Relaxed crystal structures

CrFe3Si2 (P-3m1), relaxed in r2SCAN:
{"group": "P-3m1", "cell": {"a": 3.897, "c": 4.81}, "sites": [["Cr", "1a", 0, 0, 0], ["Si", "2d", "1/3", "2/3", 0.323], ["Fe", "1b", 0, 0, 0.5], ["Fe", "2d", "1/3", "2/3", 0.8257]]}

Zn2CrSe3 (Imm2), relaxed in r2SCAN:
{"group": "Imm2", "cell": {"a": 12.086, "b": 3.958, "c": 5.839}, "sites": [["Cr", "2a", 0, 0, 0], ["Zn", "4c", 0.3297, 0, -0.0081], ["Se", "2b", 0, 0.5, 0.2573], ["Se", "4c", 0.1681, 0, 0.7387]]}
